Relaxed structures from a DFT study of interstitial H in amorphous In-Zn oxide (In:Zn = 1:5)

They can include metastable forms and reference structures, such as a clean host or a free molecule. Learned potentials proposed many of the starting structures, and made any amorphous part.

A periodic cell (HIn12O78Zn60, charge +1), relaxed in r2SCAN:
151
Lattice="12.2209 0 0 0 12.2209 0 0 0 12.2209" pbc="T T T"
O 3.1 0.462 0.011
O 5.277 6.835 0.008
Zn 7.745 1.104 0.086
Zn 3.546 5.922 0.274
In 4.954 11.713 0.287
O 5.516 1.759 0.416
Zn 10.356 6.098 0.366
O 2.922 4.065 0.613
Zn 6.655 5.524 0.564
O 0.092 5.751 0.573
O 0.453 10.138 0.583
Zn 10.435 1.835 0.733
Zn 3.501 2.212 0.663
O 12.021 0.635 0.763
Zn 1.56 11.798 0.817
In 10.774 11.092 0.868
Zn 0.154 3.784 1.024
O 10.424 7.973 1.065
O 9.249 0.222 1.179
O 7.098 9.202 1.211
O 8.501 5.908 1.271
O 2.947 7.609 1.329
Zn 1.264 8.579 1.253
In 4.955 8.555 1.272
Zn 8.463 7.904 1.569
H 8.52 3.041 1.72
O 7.84 2.365 1.867
O 5.609 4.727 1.975
O 10.562 3.311 2.053
O 4.953 10.687 2.149
In 5.805 2.744 2.327
O 3.696 2.441 2.645
Zn 2.863 4.266 2.587
Zn 0.273 5.912 2.61
O 1.994 11.781 2.734
Zn 9.341 4.942 2.764
Zn 8.779 0.86 2.894
O 0.914 4.089 2.892
Zn 6.676 10.199 2.901
O 0.669 7.797 2.961
O 10.875 10.479 2.953
O 5.615 7.627 3.095
In 10.853 8.243 3.341
Zn 2.662 7.563 3.389
Zn 3.534 10.822 3.441
Zn 5.148 5.818 3.487
O 8.761 8.639 3.461
O 10.751 6.073 3.574
Zn 0.23 11.48 3.558
O 7.558 11.763 3.556
Zn 11.225 2.491 3.84
O 3.141 5.761 3.784
Zn 9.143 10.596 3.905
In 2.557 1.325 3.972
O 0.45 1.194 4.23
O 6.243 2.205 4.308
Zn 7.108 7.922 4.298
O 2.99 9.191 4.318
O 9.604 1.504 4.466
O 8.563 4.583 4.552
O 4.1 0.052 4.741
Zn 6.117 0.25 4.709
Zn 8.078 2.734 4.832
Zn 1.124 4.099 4.915
O 6.376 9.689 4.886
O 5.306 4.907 5.212
Zn 10.396 5.179 5.313
O 2.701 2.99 5.351
Zn 4.756 3.068 5.381
Zn 4.635 9.096 5.448
O 0.413 10.835 5.415
O 11.509 3.596 5.502
O 10.898 8.262 5.574
Zn 7.114 5.184 5.815
Zn 3.431 5.692 5.828
O 9.364 10.937 5.796
Zn 1.929 9.848 5.931
O 1.204 5.757 5.961
O 7.461 7.108 6.017
Zn 0.714 0.474 6.059
Zn 0.254 7.339 6.056
O 4.184 7.405 6.396
Zn 11.081 10.079 6.39
In 9.396 0.639 6.567
Zn 9.274 7.599 6.618
O 6.409 12.093 6.61
In 7.451 10.297 6.676
O 8.297 2.345 6.754
O 3.603 10.162 6.86
In 4.261 12.158 7.004
O 4.771 2.114 7.102
O 2.236 0.705 7.244
O 11.388 0.878 7.17
O 9.995 5.797 7.159
Zn 11.579 2.813 7.298
Zn 5.909 7.257 7.271
O 1.303 8.377 7.331
O 3.11 4.83 7.632
In 2.817 2.704 7.723
Zn 8.987 4.043 7.658
O 7.099 4.452 7.662
Zn 6.559 2.481 7.752
Zn 1.128 5.21 7.845
Zn 3.212 8.374 7.787
O 6.172 9.134 7.833
O 8.963 9.183 7.81
O 11.709 10.405 8.203
O 0.885 3.297 8.393
O 8.587 12.024 8.639
Zn 0.227 12.172 8.653
O 10.232 3.123 8.802
O 5.444 6.472 9.023
Zn 0.318 8.754 8.964
Zn 7.684 8.423 9.078
Zn 3.746 5.718 9.153
O 4.794 11.915 9.203
O 0.039 5.771 9.347
In 10.236 6.402 9.273
Zn 5.122 10.014 9.268
Zn 6.903 5.278 9.402
In 9.978 10.541 9.404
Zn 6.76 0.111 9.489
O 8.233 6.663 9.493
O 6.93 2.025 9.596
O 3.751 8.601 9.584
Zn 9.482 1.443 9.657
O 10.771 8.355 9.781
O 3.667 2.595 10.032
Zn 11.641 3.884 9.995
O 1.485 0.032 10.066
O 10.944 0.229 10.079
Zn 3.26 0.604 10.115
Zn 5.35 7.721 10.534
O 6.621 9.212 10.463
O 2.675 5.615 10.701
Zn 5.574 2.743 10.77
Zn 2.283 3.666 10.93
O 0.976 8.315 10.861
O 10.149 5.046 10.969
Zn 0.215 1.054 11.086
Zn 8.602 3.954 11.112
Zn 0.896 6.353 11.053
Zn 2.639 9.163 11.066
O 6.735 4.378 11.152
O 0.461 3.029 11.43
O 9.165 2.19 11.494
O 9.68 10.161 11.51
O 6.821 11.826 11.516
Zn 11.239 8.704 11.641
Zn 7.724 10.081 11.802
O 4.118 9.852 11.975

A periodic cell (HIn12O78Zn60, charge +1), relaxed in HSE06:
151
Lattice="12.2209 0 0 0 12.2209 0 0 0 12.2209" pbc="T T T"
O 3.12 0.455 0.019
O 5.273 6.84 0.008
Zn 7.739 1.103 0.1
Zn 3.538 5.931 0.267
In 4.952 11.696 0.294
O 5.543 1.758 0.443
Zn 10.349 6.112 0.362
O 2.948 4.064 0.617
Zn 6.649 5.522 0.561
O 0.082 5.76 0.57
O 0.441 10.137 0.582
O 12.015 0.625 0.748
Zn 10.423 1.818 0.733
Zn 3.536 2.207 0.673
Zn 1.558 11.804 0.82
In 10.774 11.092 0.875
Zn 0.129 3.796 1.025
O 10.428 7.986 1.062
O 9.252 0.213 1.186
O 7.097 9.197 1.207
O 8.501 5.914 1.27
O 2.942 7.624 1.324
In 4.959 8.548 1.269
Zn 1.24 8.572 1.261
Zn 8.47 7.911 1.572
H 8.581 3.001 1.775
O 7.855 2.372 1.884
O 10.552 3.298 2.046
O 5.636 4.721 1.987
O 4.95 10.679 2.144
In 5.82 2.752 2.335
Zn 2.853 4.253 2.588
Zn 0.255 5.917 2.605
O 3.71 2.439 2.656
O 1.993 11.786 2.734
Zn 9.319 4.957 2.773
Zn 8.745 0.842 2.897
O 0.908 4.099 2.887
Zn 6.663 10.18 2.904
O 0.658 7.799 2.97
O 10.874 10.478 2.952
O 5.624 7.631 3.086
In 10.849 8.243 3.343
Zn 2.662 7.567 3.377
Zn 3.531 10.827 3.435
Zn 5.139 5.822 3.479
O 8.765 8.632 3.462
O 10.739 6.081 3.572
Zn 0.233 11.479 3.568
O 7.554 11.734 3.563
Zn 11.219 2.476 3.845
O 3.141 5.764 3.775
Zn 9.144 10.58 3.92
In 2.565 1.325 3.966
O 0.47 1.198 4.229
O 6.252 2.197 4.301
Zn 7.11 7.92 4.309
O 2.993 9.194 4.315
O 9.602 1.481 4.46
O 8.562 4.574 4.56
O 4.092 0.056 4.739
Zn 6.113 0.246 4.711
Zn 8.091 2.723 4.836
Zn 1.115 4.101 4.91
O 6.38 9.678 4.897
O 5.304 4.906 5.206
O 2.7 2.989 5.338
Zn 10.395 5.172 5.31
Zn 4.762 3.064 5.372
O 0.41 10.835 5.422
O 11.503 3.589 5.499
Zn 4.629 9.1 5.456
O 10.894 8.262 5.569
Zn 7.108 5.181 5.819
Zn 3.435 5.696 5.824
O 9.354 10.944 5.807
Zn 1.933 9.852 5.923
O 1.19 5.756 5.959
O 7.455 7.099 6.023
Zn 0.709 0.473 6.058
Zn 0.259 7.35 6.06
O 4.179 7.409 6.403
Zn 11.075 10.075 6.395
In 9.404 0.636 6.561
Zn 9.266 7.598 6.627
O 6.395 12.079 6.608
In 7.445 10.3 6.677
O 8.307 2.329 6.754
O 3.603 10.177 6.856
In 4.261 12.163 7.004
O 4.767 2.115 7.099
O 2.248 0.713 7.224
O 11.384 0.875 7.164
O 10.005 5.8 7.158
Zn 11.579 2.807 7.302
Zn 5.899 7.264 7.279
O 1.297 8.39 7.333
O 3.108 4.822 7.627
In 2.809 2.706 7.676
Zn 8.991 4.042 7.651
O 7.105 4.438 7.661
Zn 6.561 2.477 7.755
Zn 1.127 5.197 7.838
Zn 3.207 8.395 7.781
O 6.179 9.136 7.83
O 8.962 9.199 7.804
O 11.695 10.406 8.213
O 0.897 3.288 8.372
O 8.586 12.024 8.642
Zn 0.219 12.169 8.663
O 10.233 3.129 8.801
O 5.437 6.467 9.03
Zn 0.309 8.76 8.97
Zn 7.695 8.431 9.074
Zn 3.757 5.679 9.157
O 4.793 11.913 9.195
O 0.033 5.768 9.339
In 10.241 6.405 9.27
Zn 5.125 10.012 9.259
Zn 6.908 5.288 9.393
O 8.244 6.663 9.442
In 9.976 10.561 9.403
Zn 6.754 0.115 9.502
O 6.927 2.022 9.598
O 3.758 8.605 9.576
Zn 9.476 1.446 9.653
O 10.764 8.348 9.782
Zn 11.636 3.894 9.994
O 1.491 0.057 10.06
O 10.943 0.239 10.068
Zn 3.267 0.625 10.116
O 3.683 2.604 10.065
Zn 5.354 7.728 10.531
O 6.631 9.213 10.454
O 2.671 5.616 10.699
Zn 5.587 2.749 10.782
Zn 2.286 3.667 10.946
O 0.977 8.32 10.865
O 10.141 5.066 10.96
Zn 0.893 6.359 11.039
Zn 0.213 1.063 11.079
Zn 8.615 3.948 11.128
O 6.753 4.386 11.145
Zn 2.654 9.153 11.058
O 0.453 3.04 11.43
O 9.157 2.179 11.494
O 9.686 10.181 11.502
O 6.805 11.825 11.53
Zn 11.239 8.729 11.633
Zn 7.72 10.085 11.803
O 4.128 9.841 11.983

A periodic cell (HIn12O78Zn60, charge +1), relaxed in r2SCAN:
151
Lattice="12.2209 0 0 0 12.2209 0 0 0 12.2209" pbc="T T T"
O 3.098 0.454 0.005
Zn 7.682 1.186 0.137
Zn 3.553 5.899 0.26
In 4.952 11.7 0.268
O 5.517 1.755 0.381
Zn 10.324 6.035 0.384
O 0.069 5.723 0.54
O 2.899 4.049 0.6
Zn 6.639 5.497 0.558
O 0.416 10.134 0.589
O 12.003 0.642 0.747
Zn 10.362 1.833 0.733
Zn 3.507 2.204 0.658
In 10.744 11.132 0.837
Zn 1.538 11.798 0.793
Zn 0.18 3.746 1.022
O 10.408 7.923 1.087
O 9.195 0.228 1.18
Zn 1.289 8.587 1.201
O 7.109 9.167 1.202
O 8.513 5.813 1.334
O 2.947 7.595 1.32
In 4.963 8.54 1.256
Zn 8.457 7.856 1.598
O 7.854 2.523 1.882
O 5.555 4.715 1.952
O 10.665 3.238 2.05
O 4.953 10.667 2.131
In 5.833 2.724 2.32
Zn 8.843 4.132 2.399
Zn 0.306 5.945 2.522
O 3.711 2.437 2.635
Zn 2.894 4.269 2.58
O 1.998 11.784 2.709
Zn 8.643 0.97 2.847
O 0.937 4.153 2.879
O 0.66 7.805 2.927
Zn 6.681 10.188 2.882
O 10.867 10.541 2.937
H 9.918 5.997 3.068
O 5.64 7.618 3.076
In 10.896 8.381 3.329
Zn 2.663 7.565 3.378
Zn 3.528 10.811 3.417
Zn 5.154 5.818 3.475
O 8.787 8.661 3.456
Zn 0.242 11.502 3.544
O 7.527 11.776 3.533
O 10.726 6.141 3.587
Zn 11.209 2.426 3.839
O 3.15 5.772 3.778
Zn 9.129 10.679 3.877
In 2.572 1.321 3.96
O 0.47 1.188 4.237
O 6.208 2.183 4.333
Zn 7.129 7.928 4.283
O 2.987 9.187 4.31
O 8.531 4.51 4.412
O 9.58 1.456 4.454
O 4.081 0.025 4.74
Zn 6.09 0.227 4.706
Zn 8.04 2.675 4.863
Zn 1.107 4.096 4.888
O 6.38 9.682 4.875
O 5.303 4.9 5.196
O 2.687 2.986 5.341
Zn 10.268 5.053 5.256
Zn 4.736 3.067 5.376
Zn 4.638 9.093 5.438
O 0.411 10.818 5.397
O 11.492 3.576 5.471
O 10.914 8.263 5.549
Zn 7.124 5.148 5.756
Zn 3.423 5.687 5.814
O 9.362 10.922 5.783
O 1.193 5.747 5.942
Zn 1.928 9.839 5.928
O 7.476 7.068 5.979
Zn 0.729 0.453 6.061
Zn 0.249 7.327 6.064
O 4.191 7.396 6.378
Zn 11.078 10.069 6.387
In 9.407 0.618 6.562
Zn 9.286 7.577 6.587
O 6.399 12.077 6.606
In 7.456 10.289 6.669
O 8.306 2.321 6.767
O 3.602 10.147 6.856
In 4.257 12.146 7.008
O 4.758 2.102 7.094
O 9.991 5.766 7.108
O 11.397 0.863 7.162
Zn 5.922 7.229 7.239
O 2.236 0.69 7.256
Zn 11.575 2.803 7.278
O 1.302 8.362 7.339
O 7.093 4.436 7.62
O 3.101 4.829 7.619
Zn 6.548 2.459 7.732
In 2.811 2.698 7.719
Zn 8.976 4.028 7.673
Zn 1.117 5.198 7.825
Zn 3.217 8.354 7.771
O 6.179 9.108 7.813
O 8.975 9.156 7.787
O 11.707 10.386 8.2
O 0.877 3.289 8.372
O 8.58 11.994 8.631
Zn 0.225 12.154 8.653
O 10.233 3.102 8.787
O 5.444 6.458 8.999
Zn 0.315 8.739 8.975
Zn 3.738 5.722 9.138
Zn 7.69 8.411 9.058
Zn 5.13 9.998 9.247
O 4.791 11.898 9.207
O 0.026 5.759 9.331
In 10.229 6.386 9.253
Zn 6.895 5.253 9.37
O 8.226 6.641 9.442
In 9.975 10.517 9.402
Zn 6.763 0.101 9.514
Zn 9.474 1.416 9.646
O 6.913 2.019 9.575
O 3.762 8.579 9.567
O 10.769 8.333 9.794
O 3.653 2.583 10.007
Zn 11.624 3.871 9.99
O 1.474 0.016 10.073
O 10.937 0.203 10.072
Zn 3.25 0.589 10.109
O 6.634 9.205 10.447
Zn 5.369 7.705 10.514
Zn 5.555 2.737 10.742
O 2.671 5.607 10.688
Zn 2.278 3.655 10.911
O 0.978 8.303 10.877
O 10.121 5.032 10.954
Zn 0.887 6.338 11.035
Zn 2.651 9.142 11.041
Zn 0.197 1.056 11.075
Zn 8.578 3.926 11.11
O 6.718 4.377 11.128
O 0.462 3.022 11.409
O 9.144 2.163 11.456
O 9.675 10.139 11.512
O 6.829 11.833 11.528
Zn 11.209 8.683 11.665
Zn 7.716 10.086 11.806
O 4.123 9.834 11.958
O 5.279 6.823 12.211

A periodic cell (HIn12O78Zn60, charge +1), relaxed in HSE06:
151
Lattice="12.2209 0 0 0 12.2209 0 0 0 12.2209" pbc="T T T"
O 3.113 0.442 0.009
Zn 7.682 1.177 0.148
Zn 3.543 5.906 0.254
In 4.945 11.682 0.271
O 5.527 1.754 0.399
Zn 10.317 6.042 0.385
O 0.061 5.731 0.54
O 2.913 4.045 0.602
Zn 6.629 5.492 0.557
O 0.404 10.131 0.587
O 11.999 0.633 0.734
Zn 10.354 1.823 0.742
Zn 3.529 2.196 0.668
In 10.747 11.133 0.844
Zn 1.534 11.803 0.799
Zn 0.175 3.757 1.022
O 10.409 7.93 1.084
O 9.202 0.219 1.189
Zn 1.264 8.579 1.211
O 7.109 9.158 1.197
O 8.515 5.805 1.335
O 2.942 7.608 1.316
In 4.967 8.532 1.255
Zn 8.464 7.856 1.602
O 7.852 2.518 1.896
O 10.669 3.228 2.05
O 5.571 4.703 1.962
O 4.951 10.66 2.124
In 5.837 2.724 2.325
Zn 8.848 4.126 2.407
Zn 0.286 5.949 2.52
O 3.718 2.431 2.644
Zn 2.888 4.258 2.583
O 1.997 11.788 2.711
Zn 8.625 0.958 2.849
O 0.935 4.165 2.88
O 0.648 7.806 2.937
Zn 6.673 10.175 2.879
O 10.87 10.537 2.937
H 9.9 6.016 3.077
O 5.652 7.617 3.064
In 10.891 8.385 3.331
Zn 2.662 7.569 3.367
Zn 3.527 10.816 3.411
Zn 5.148 5.819 3.469
O 8.791 8.658 3.455
O 7.526 11.756 3.531
O 10.711 6.15 3.585
Zn 0.247 11.499 3.558
Zn 11.21 2.413 3.848
O 3.153 5.776 3.771
Zn 9.131 10.669 3.888
In 2.58 1.32 3.961
O 0.49 1.189 4.239
O 6.215 2.176 4.325
Zn 7.131 7.928 4.291
O 2.992 9.19 4.307
O 8.535 4.5 4.421
O 9.579 1.441 4.451
O 4.075 0.029 4.736
Zn 6.09 0.222 4.705
Zn 8.048 2.666 4.868
Zn 1.105 4.099 4.887
O 6.384 9.674 4.881
O 5.305 4.899 5.192
O 2.692 2.985 5.33
Zn 10.273 5.05 5.254
Zn 4.745 3.064 5.371
Zn 4.634 9.098 5.446
O 0.409 10.82 5.407
O 11.491 3.57 5.471
O 10.912 8.264 5.543
Zn 7.122 5.147 5.76
Zn 3.43 5.69 5.812
O 9.353 10.931 5.792
O 1.185 5.748 5.943
Zn 1.934 9.843 5.921
O 7.472 7.062 5.982
Zn 0.727 0.453 6.064
Zn 0.255 7.337 6.067
O 4.186 7.401 6.384
Zn 11.072 10.066 6.392
In 9.414 0.617 6.558
Zn 9.279 7.576 6.596
O 6.388 12.062 6.602
In 7.452 10.29 6.666
O 8.315 2.307 6.769
O 3.604 10.163 6.854
In 4.26 12.152 7.006
O 4.759 2.103 7.092
O 9.999 5.768 7.107
O 2.253 0.701 7.236
O 11.392 0.861 7.157
Zn 5.914 7.234 7.245
Zn 11.577 2.797 7.285
O 1.295 8.376 7.341
O 7.1 4.424 7.619
O 3.103 4.82 7.617
Zn 6.553 2.458 7.739
In 2.811 2.7 7.687
Zn 8.982 4.028 7.667
Zn 1.118 5.184 7.82
Zn 3.211 8.375 7.764
O 6.188 9.111 7.805
O 8.975 9.173 7.78
O 11.691 10.386 8.211
O 0.891 3.281 8.353
O 8.58 11.995 8.636
Zn 0.21 12.152 8.664
O 10.235 3.107 8.788
O 5.44 6.456 9.007
Zn 0.304 8.746 8.981
Zn 3.75 5.688 9.142
Zn 7.699 8.418 9.052
Zn 5.132 9.994 9.233
O 4.792 11.894 9.198
O 0.019 5.755 9.323
In 10.232 6.39 9.253
Zn 6.899 5.265 9.361
O 8.238 6.641 9.391
In 9.971 10.538 9.403
Zn 6.757 0.104 9.528
Zn 9.468 1.421 9.647
O 6.911 2.015 9.58
O 3.767 8.583 9.558
O 10.761 8.327 9.795
O 3.662 2.591 10.022
Zn 11.616 3.883 9.992
O 1.476 0.039 10.066
O 10.933 0.212 10.064
Zn 3.254 0.604 10.105
O 6.643 9.206 10.436
Zn 5.372 7.713 10.514
O 2.667 5.609 10.686
Zn 5.565 2.74 10.755
Zn 2.28 3.657 10.918
O 10.111 5.051 10.945
O 0.978 8.307 10.882
Zn 0.883 6.344 11.023
Zn 2.666 9.128 11.033
Zn 0.194 1.064 11.069
Zn 8.587 3.923 11.124
O 6.731 4.384 11.121
O 0.455 3.032 11.405
O 9.138 2.158 11.463
O 9.68 10.16 11.505
O 6.812 11.829 11.544
Zn 11.205 8.705 11.659
Zn 7.712 10.085 11.807
O 4.131 9.819 11.967
O 5.274 6.826 12.212

A periodic cell (HIn12O78Zn60, charge -1), relaxed in r2SCAN:
151
Lattice="12.2209 0 0 0 12.2209 0 0 0 12.2209" pbc="T T T"
O 3.088 0.434 0.002
Zn 7.696 1.232 0.214
Zn 3.459 5.987 0.204
In 4.981 11.744 0.32
O 5.524 1.746 0.4
H 0.248 6.267 0.384
O 2.932 4.106 0.548
O 0.385 10.045 0.538
Zn 3.5 2.233 0.597
Zn 6.479 5.431 0.582
O 11.957 0.575 0.717
Zn 10.429 5.883 0.739
Zn 1.491 11.738 0.729
Zn 10.35 1.784 0.857
In 10.728 11.045 0.87
Zn 12.131 3.876 1.129
O 10.257 7.835 1.125
O 9.185 0.187 1.22
O 8.387 5.647 1.231
Zn 1.2 8.44 1.185
O 7.075 9.118 1.18
O 2.99 7.625 1.34
In 4.95 8.53 1.253
Zn 8.331 7.706 1.606
O 7.833 2.534 2.005
O 5.449 4.662 1.999
O 4.952 10.65 2.152
O 10.595 3.092 2.258
In 5.811 2.694 2.387
Zn 2.877 4.279 2.521
O 3.676 2.403 2.586
Zn 8.892 4.224 2.586
Zn 0.001 5.736 2.71
O 1.948 11.739 2.662
Zn 8.619 0.956 2.892
O 0.964 4.027 2.93
O 0.59 7.642 2.943
Zn 6.684 10.096 2.9
O 10.853 10.436 2.945
O 5.728 7.55 3.026
In 10.76 8.178 3.311
Zn 2.559 7.511 3.352
O 8.682 8.662 3.442
Zn 3.48 10.776 3.385
Zn 5.133 5.811 3.508
Zn 0.213 11.429 3.539
O 7.485 11.736 3.5
O 10.565 6.058 3.64
O 3.148 5.75 3.764
Zn 9.11 10.642 3.849
In 2.526 1.299 3.901
Zn 11.166 2.336 4.001
O 0.452 1.114 4.267
Zn 7.107 7.894 4.345
O 3 9.133 4.275
O 6.146 2.116 4.399
O 9.531 1.355 4.546
O 8.451 4.387 4.549
Zn 6.029 0.131 4.667
O 4.008 12.21 4.721
Zn 1.099 4.011 4.908
O 6.354 9.659 4.905
Zn 7.985 2.558 4.957
O 5.253 4.856 5.221
Zn 10.243 5.062 5.233
O 2.67 2.89 5.373
Zn 4.692 3.021 5.428
O 0.398 10.805 5.4
O 10.879 8.231 5.534
Zn 4.62 9.078 5.473
O 11.476 3.565 5.553
Zn 7.066 5.073 5.81
Zn 3.398 5.683 5.788
Zn 1.918 9.782 5.837
O 9.33 10.899 5.752
O 1.22 5.703 5.897
Zn 0.219 7.256 5.932
O 7.435 6.987 6.002
Zn 0.745 0.412 6.095
Zn 11.027 10.032 6.303
O 4.148 7.38 6.412
Zn 9.269 7.501 6.547
In 9.434 0.551 6.633
O 6.323 12.056 6.572
In 7.479 10.313 6.732
O 8.347 2.258 6.876
O 3.558 10.131 6.852
In 4.227 12.121 7.009
O 9.977 5.738 7.139
O 11.409 0.948 7.152
O 4.761 2.078 7.172
Zn 5.893 7.215 7.24
O 1.265 8.365 7.169
O 2.233 0.657 7.309
Zn 11.545 2.87 7.385
O 3.111 4.77 7.583
Zn 8.982 4.053 7.668
O 7.069 4.348 7.669
O 8.999 9.035 7.736
Zn 6.571 2.365 7.772
In 2.801 2.655 7.761
Zn 1.125 5.145 7.757
Zn 3.141 8.366 7.801
O 6.193 9.083 7.788
O 11.534 10.572 8.109
O 0.901 3.284 8.458
O 8.379 11.676 8.474
Zn 0.087 0.067 8.696
Zn 0.239 8.998 8.709
O 10.241 3.24 8.883
O 5.53 6.406 8.994
Zn 7.716 8.356 9.02
Zn 3.875 5.592 9.071
O 0.056 5.82 9.203
Zn 5.196 10 9.213
O 4.755 11.892 9.242
In 10.261 6.454 9.278
Zn 6.967 5.193 9.407
In 9.894 10.524 9.434
O 8.255 6.609 9.524
O 3.905 8.549 9.519
O 7.092 1.908 9.614
Zn 6.767 12.215 9.558
Zn 9.281 1.714 9.802
O 10.822 8.409 9.769
O 10.689 0.366 10.024
O 1.341 0.198 10.096
Zn 3.184 0.602 10.138
O 3.683 2.591 10.075
Zn 11.627 4.032 10.096
Zn 1.257 6.866 10.338
O 1.242 8.781 10.281
O 6.701 9.207 10.408
Zn 5.434 7.687 10.49
O 2.721 5.625 10.571
Zn 5.645 2.692 10.75
Zn 2.219 3.709 10.919
Zn 2.803 9.438 10.895
Zn 0.008 1.18 11.086
O 6.732 4.328 11.148
O 10.249 5.216 11.082
O 0.402 3.119 11.514
Zn 8.656 4.225 11.501
O 9.657 10.109 11.525
O 6.869 11.849 11.575
O 9.125 2.369 11.66
Zn 11.141 8.541 11.684
Zn 7.706 10.068 11.833
O 4.244 9.886 11.923
O 0.441 7.094 12.109
O 5.247 6.821 12.18

A periodic cell (HIn12O78Zn60, charge -1), relaxed in HSE06:
151
Lattice="12.2209 0 0 0 12.2209 0 0 0 12.2209" pbc="T T T"
O 3.096 0.424 0.006
Zn 7.697 1.221 0.228
Zn 3.451 5.994 0.204
In 4.973 11.73 0.32
O 5.533 1.733 0.429
H 0.26 6.268 0.387
O 0.37 10.037 0.532
Zn 3.522 2.232 0.599
O 2.935 4.111 0.562
Zn 6.467 5.431 0.58
O 11.951 0.56 0.698
Zn 10.44 5.901 0.726
Zn 1.485 11.742 0.739
Zn 10.345 1.77 0.862
In 10.726 11.042 0.871
Zn 12.122 3.89 1.131
O 10.259 7.854 1.125
O 9.19 0.176 1.227
O 8.391 5.629 1.216
Zn 1.181 8.431 1.2
In 4.952 8.525 1.25
O 7.072 9.108 1.171
O 2.991 7.639 1.342
Zn 8.343 7.711 1.602
O 7.826 2.521 2.016
O 5.468 4.649 2.006
O 4.953 10.645 2.142
O 10.595 3.072 2.259
In 5.812 2.692 2.392
Zn 2.858 4.264 2.533
O 3.678 2.397 2.594
Zn 8.896 4.208 2.583
Zn 12.21 5.746 2.716
O 1.946 11.738 2.664
Zn 8.609 0.944 2.895
O 0.954 4.032 2.946
Zn 6.678 10.085 2.894
O 10.852 10.437 2.939
O 5.732 7.552 3.019
O 0.586 7.658 2.962
Zn 2.563 7.516 3.346
In 10.756 8.177 3.313
O 8.684 8.658 3.439
Zn 3.484 10.781 3.378
Zn 5.125 5.811 3.497
Zn 0.216 11.422 3.549
O 7.488 11.716 3.499
O 10.57 6.08 3.668
O 3.149 5.754 3.761
In 2.532 1.295 3.9
Zn 9.112 10.627 3.861
Zn 11.17 2.326 4.004
O 0.473 1.114 4.267
Zn 7.108 7.897 4.349
O 3.004 9.141 4.274
O 6.155 2.107 4.389
O 9.531 1.343 4.545
O 8.452 4.381 4.55
Zn 6.032 0.124 4.667
O 4.006 12.216 4.715
Zn 1.089 4.018 4.913
O 6.36 9.656 4.909
Zn 7.995 2.555 4.958
O 5.258 4.856 5.215
Zn 10.243 5.054 5.236
O 2.678 2.894 5.36
Zn 4.713 3.018 5.421
O 0.392 10.799 5.405
O 10.873 8.238 5.532
Zn 4.619 9.087 5.477
O 11.47 3.554 5.556
Zn 7.067 5.075 5.81
Zn 3.404 5.689 5.787
Zn 1.922 9.785 5.833
O 9.321 10.909 5.762
O 1.211 5.707 5.904
Zn 0.22 7.268 5.931
O 7.429 6.984 6.003
Zn 0.732 0.402 6.093
Zn 11.016 10.031 6.312
O 4.149 7.386 6.412
In 9.432 0.553 6.625
Zn 9.263 7.501 6.553
O 6.313 12.042 6.569
In 7.479 10.317 6.734
O 3.561 10.146 6.848
O 8.348 2.247 6.876
In 4.232 12.125 7.008
O 11.397 0.936 7.147
O 9.98 5.742 7.142
O 4.758 2.081 7.172
Zn 5.886 7.22 7.247
O 1.26 8.378 7.168
O 2.247 0.659 7.275
Zn 11.544 2.855 7.389
O 3.116 4.764 7.578
In 2.783 2.657 7.67
Zn 8.986 4.056 7.669
O 7.078 4.343 7.669
O 8.999 9.049 7.728
Zn 6.573 2.373 7.784
Zn 1.128 5.138 7.76
Zn 3.14 8.382 7.787
O 6.202 9.086 7.78
O 11.525 10.569 8.121
O 0.92 3.271 8.415
O 8.377 11.673 8.479
Zn 0.07 0.065 8.704
Zn 0.236 9.001 8.717
O 10.244 3.239 8.88
O 5.521 6.401 8.999
Zn 7.724 8.37 9.015
Zn 3.883 5.554 9.079
O 0.045 5.813 9.2
Zn 5.197 9.996 9.198
O 4.758 11.888 9.232
In 10.261 6.463 9.279
Zn 6.971 5.206 9.405
In 9.893 10.543 9.435
O 8.261 6.615 9.476
O 3.908 8.554 9.506
O 7.09 1.906 9.622
Zn 6.764 12.219 9.568
Zn 9.283 1.726 9.811
O 10.814 8.407 9.771
O 10.688 0.372 10.019
O 1.351 0.215 10.075
Zn 3.192 0.633 10.137
O 3.709 2.598 10.141
Zn 11.598 4.046 10.113
Zn 1.241 6.853 10.344
O 1.248 8.767 10.276
O 6.701 9.208 10.399
Zn 5.43 7.692 10.485
O 2.72 5.627 10.57
Zn 5.658 2.696 10.774
Zn 2.224 3.715 10.932
Zn 2.813 9.425 10.881
Zn 0.022 1.181 11.079
O 6.739 4.337 11.145
O 10.227 5.234 11.063
O 0.397 3.122 11.5
O 9.658 10.13 11.514
Zn 8.655 4.23 11.55
O 6.852 11.846 11.586
O 9.12 2.369 11.669
Zn 11.16 8.563 11.68
Zn 7.701 10.067 11.828
O 4.239 9.877 11.933
O 0.445 7.092 12.116
O 5.241 6.827 12.179
